Relaxed surfaces of Ir2GaO6 (Cmmm)

Miller indices refer to the conventional cell with roughly a = 6.3 Å, b = 19.2 Å, c = 3.1 Å. A slab's termination, or an adsorbate's site, needn't be the most stable one. Unless it was free, the lattice is the bulk crystal's, which may come from another functional.

A (010) slab (4 Ga, 8 Ir and 24 O atoms, net moment 0.8 μB), relaxed in r2SCAN:
36
Lattice="6.216 0 0 3.108 6.321 0 0 0 23.1349" pbc="T T F"
O 1.553 0.006 7.153
O 4.663 0.006 7.153
Ir 3.108 0.006 8.314
Ir 6.216 0.006 8.313
O 3.108 1.973 8.261
O 6.216 1.976 8.26
O 3.108 4.358 8.26
O 6.216 4.361 8.262
Ga 4.662 3.167 8.472
Ga 7.77 3.167 8.472
O 1.553 0.007 9.575
O 4.663 0.007 9.575
O 4.662 3.166 10.354
O 7.77 3.166 10.354
Ir 1.554 0.007 11.567
Ir 4.662 0.007 11.567
O 3.108 1.237 11.568
O 6.216 1.237 11.568
Ir 3.108 3.167 11.567
Ir 6.216 3.167 11.567
O 3.108 5.097 11.567
O 6.216 5.097 11.567
O 4.662 3.168 12.781
O 7.77 3.168 12.781
O 1.555 0.007 13.56
O 4.661 0.007 13.56
Ga 4.662 3.167 14.663
Ga 7.77 3.167 14.663
Ir 3.108 0.007 14.822
Ir 6.216 0.007 14.821
O 3.108 1.976 14.874
O 6.216 1.973 14.873
O 3.108 4.361 14.874
O 6.216 4.359 14.875
O 1.555 0.007 15.982
O 4.661 0.007 15.982

A (010) slab with OH added as an adsorbate (4 Ga, 1 H, 8 Ir and 25 O atoms, net moment 0.8 μB), relaxed in r2SCAN with the first 22 atoms held:
38
Lattice="6.216 0 0 3.108 6.321 0 0 0 23.1349" pbc="T T F"
O 1.553 0.006 5.903
O 4.663 0.006 5.903
O 3.108 1.973 7.011
O 6.216 1.976 7.01
O 3.108 4.358 7.01
O 6.216 4.361 7.012
Ir 3.108 0.006 7.064
Ir 6.216 0.006 7.063
Ga 4.662 3.167 7.222
Ga 7.77 3.167 7.222
O 1.553 0.007 8.325
O 4.663 0.007 8.325
O 4.662 3.166 9.104
O 7.77 3.166 9.104
Ir 1.554 0.007 10.317
Ir 4.662 0.007 10.317
O 3.108 1.237 10.318
O 6.216 1.237 10.318
Ir 3.108 3.167 10.317
Ir 6.216 3.167 10.317
O 3.108 5.097 10.317
O 6.216 5.097 10.317
O 4.66 3.17 11.498
O 7.772 3.168 11.553
O 1.556 0.047 12.285
O 7.769 6.278 12.284
Ga 4.663 3.173 13.377
Ir 3.11 0.005 13.548
Ir 6.216 0.014 13.549
O 3.169 1.948 13.537
O 6.159 1.934 13.476
O 3.161 4.394 13.536
O 6.163 4.388 13.506
Ga 7.769 3.171 13.646
O 1.553 0.043 14.702
O 7.772 6.305 14.704
O 7.597 3.119 15.465
H 2.195 2.907 15.932

A (010) slab with O2H added as an adsorbate (4 Ga, 1 H, 8 Ir and 26 O atoms, net moment 0.1 μB), relaxed in r2SCAN with the first 22 atoms held:
39
Lattice="6.216 0 0 3.108 6.321 0 0 0 23.1349" pbc="T T F"
O 1.553 0.006 5.903
O 4.663 0.006 5.903
O 3.108 1.973 7.011
O 6.216 1.976 7.01
O 3.108 4.358 7.01
O 6.216 4.361 7.012
Ir 3.108 0.006 7.064
Ir 6.216 0.006 7.063
Ga 4.662 3.167 7.222
Ga 7.77 3.167 7.222
O 1.553 0.007 8.325
O 4.663 0.007 8.325
O 4.662 3.166 9.104
O 7.77 3.166 9.104
Ir 1.554 0.007 10.317
Ir 4.662 0.007 10.317
O 3.108 1.237 10.318
O 6.216 1.237 10.318
Ir 3.108 3.167 10.317
Ir 6.216 3.167 10.317
O 3.108 5.097 10.317
O 6.216 5.097 10.317
O 4.662 3.163 11.517
O 7.77 3.162 11.557
O 1.556 0.038 12.295
O 4.661 0.002 12.299
Ga 4.663 3.167 13.393
Ir 0.016 0.011 13.539
Ir 3.094 0.013 13.541
Ga 7.769 3.175 13.528
O 3.14 1.962 13.605
O 6.185 1.959 13.598
O 3.139 4.38 13.566
O 6.185 4.379 13.568
O 1.555 0.022 14.709
O 7.771 6.236 14.742
O 7.769 3.168 15.607
H 7.78 5.132 15.601
O 7.791 4.294 16.281
